Relaxed structures: Fm-3m ThO2(110) on Fm-3m MgSe(100)

2 cells of ThO2(110) on 3 of MgSe(100), with [1-10] along [011]; the film is strained by +3.4% and −2.5% in the plane and +0.2% along its normal. The learned potential PET-MAD placed the film on the substrate, for up to three pairs of terminations. DFT then relaxed up to 6 Å on each side of the interface, with the rest of the substrate held and the rest of the film rigid, and the same atoms of each slab alone.

The interface (21 Mg, 40 O, 21 Se and 20 Th atoms), relaxed in r2SCAN+rVV10:
102
Lattice="3.8544 0 0 0 11.5633 0 0 0 50.4" pbc="T T F"
Se 1.933 1.92 6.805
Se 1.933 5.774 6.805
Se 1.933 9.629 6.805
Mg 0.005 3.851 7.018
Mg 0.005 7.705 7.018
Mg 0.005 11.559 7.018
Mg 1.928 1.928 9.542
Mg 1.928 5.783 9.542
Mg 1.928 9.637 9.542
Se 3.853 3.852 9.649
Se 3.853 7.706 9.649
Se 3.853 11.561 9.649
Mg 0 0 12.336
Se 1.927 1.927 12.336
Mg 0 3.854 12.336
Se 1.927 5.782 12.336
Mg 0 7.709 12.336
Se 1.927 9.636 12.336
Se 0 0 15.062
Mg 1.927 1.927 15.062
Se 0 3.854 15.062
Mg 1.927 5.782 15.062
Se 0 7.709 15.062
Mg 1.927 9.636 15.062
Mg 0 0 17.787
Se 1.927 1.927 17.787
Mg 0 3.854 17.787
Se 1.927 5.782 17.787
Mg 0 7.709 17.787
Se 1.927 9.636 17.787
Se 0 7.714 20.428
Mg 1.928 1.927 20.476
Mg 1.928 5.708 20.523
Mg 1.928 9.722 20.518
Se 0 3.867 20.576
Se 0 11.56 20.561
Mg 0.001 7.708 22.919
Se 1.928 1.927 23.136
Se 1.928 9.577 23.346
Se 1.928 5.86 23.355
Mg 0.001 3.937 23.711
Mg 0.001 11.5 23.758
O 0.001 0.537 25.725
O 0.001 3.393 25.703
Th 1.929 1.974 26.027
O 0.001 6.425 26.08
Th 1.929 7.763 26.062
O 0.001 9.104 26.084
O 1.929 0.538 27.842
O 1.929 3.424 27.833
Th 0.001 4.924 27.814
Th 0.001 10.599 27.82
O 1.929 6.313 27.948
O 1.929 9.207 27.951
O 0.002 0.538 29.85
O 0.002 3.426 29.844
Th 1.928 1.982 29.876
O 0.002 6.304 29.871
Th 1.928 7.762 29.899
O 0.001 9.219 29.874
O 1.93 0.548 31.837
O 1.928 3.416 31.832
Th 0.002 4.873 31.835
O 1.93 6.33 31.837
O 1.928 9.197 31.832
Th 0.002 10.654 31.835
O 0 0.525 33.812
Th 1.929 1.982 33.815
O 0.003 3.439 33.817
O 0 6.307 33.812
Th 1.929 7.763 33.815
O 0.003 9.221 33.817
O 1.93 0.548 35.797
O 1.928 3.416 35.792
Th 0.002 4.873 35.795
O 1.93 6.33 35.797
O 1.928 9.197 35.792
Th 0.002 10.654 35.795
O 0 0.525 37.773
Th 1.929 1.982 37.775
O 0.003 3.439 37.777
O 0 6.307 37.773
Th 1.929 7.763 37.775
O 0.003 9.221 37.777
O 1.929 0.541 39.748
O 1.929 3.414 39.748
Th 0.005 4.871 39.722
O 1.929 6.323 39.748
O 1.929 9.196 39.748
Th 0.005 10.652 39.722
O 0.004 0.502 41.715
O 0.006 3.448 41.715
O 0.004 6.284 41.715
O 0.006 9.23 41.715
Th 1.933 1.977 41.865
Th 1.933 7.758 41.865
Th 0.007 4.865 43.507
Th 0.007 10.647 43.507
O 1.926 0.441 43.634
O 1.927 3.505 43.638
O 1.926 6.223 43.634
O 1.927 9.287 43.638

The strained slab of Fm-3m ThO2(110) alone (40 O and 20 Th atoms), relaxed in r2SCAN+rVV10:
60
Lattice="3.8544 0 0 0 11.5633 0 0 0 30.72" pbc="T T F"
O 0 0.646 6.518
O 0 3.348 6.518
O 0 6.428 6.518
O 0 9.13 6.518
Th 1.928 1.997 6.64
Th 1.928 7.779 6.64
Th 0 4.888 8.341
Th 0 10.67 8.341
O 1.928 0.569 8.444
O 1.927 3.427 8.443
O 1.928 6.35 8.444
O 1.927 9.208 8.443
O 0 0.547 10.414
O 0 3.449 10.413
O 0 6.329 10.414
O 0 9.231 10.413
Th 1.927 1.999 10.453
Th 1.927 7.78 10.453
O 1.928 0.566 12.392
O 1.926 3.433 12.388
Th 0 4.89 12.39
O 1.928 6.347 12.392
O 1.926 9.215 12.388
Th 0 10.672 12.39
O 3.853 0.542 14.368
Th 1.927 2 14.37
O 0.001 3.456 14.372
O 3.853 6.324 14.368
Th 1.927 7.781 14.37
O 0.001 9.238 14.372
O 1.926 3.433 16.348
O 1.926 9.215 16.348
O 1.928 0.566 16.352
Th 0 4.89 16.35
O 1.928 6.347 16.352
Th 0 10.672 16.35
O 3.853 0.542 18.328
Th 1.927 2 18.33
O 0.001 3.456 18.332
O 3.853 6.324 18.328
Th 1.927 7.781 18.33
O 0.001 9.238 18.332
O 1.927 0.558 20.304
O 1.928 3.432 20.303
Th 0.004 4.888 20.278
O 1.927 6.34 20.304
O 1.928 9.213 20.303
Th 0.004 10.67 20.278
O 0.002 0.52 22.27
O 0.004 3.466 22.27
O 0.002 6.302 22.27
O 0.004 9.247 22.27
Th 1.931 1.994 22.421
Th 1.931 7.776 22.421
Th 0.005 4.883 24.062
Th 0.005 10.665 24.062
O 1.924 0.459 24.19
O 1.925 3.523 24.193
O 1.924 6.24 24.19
O 1.925 9.304 24.193
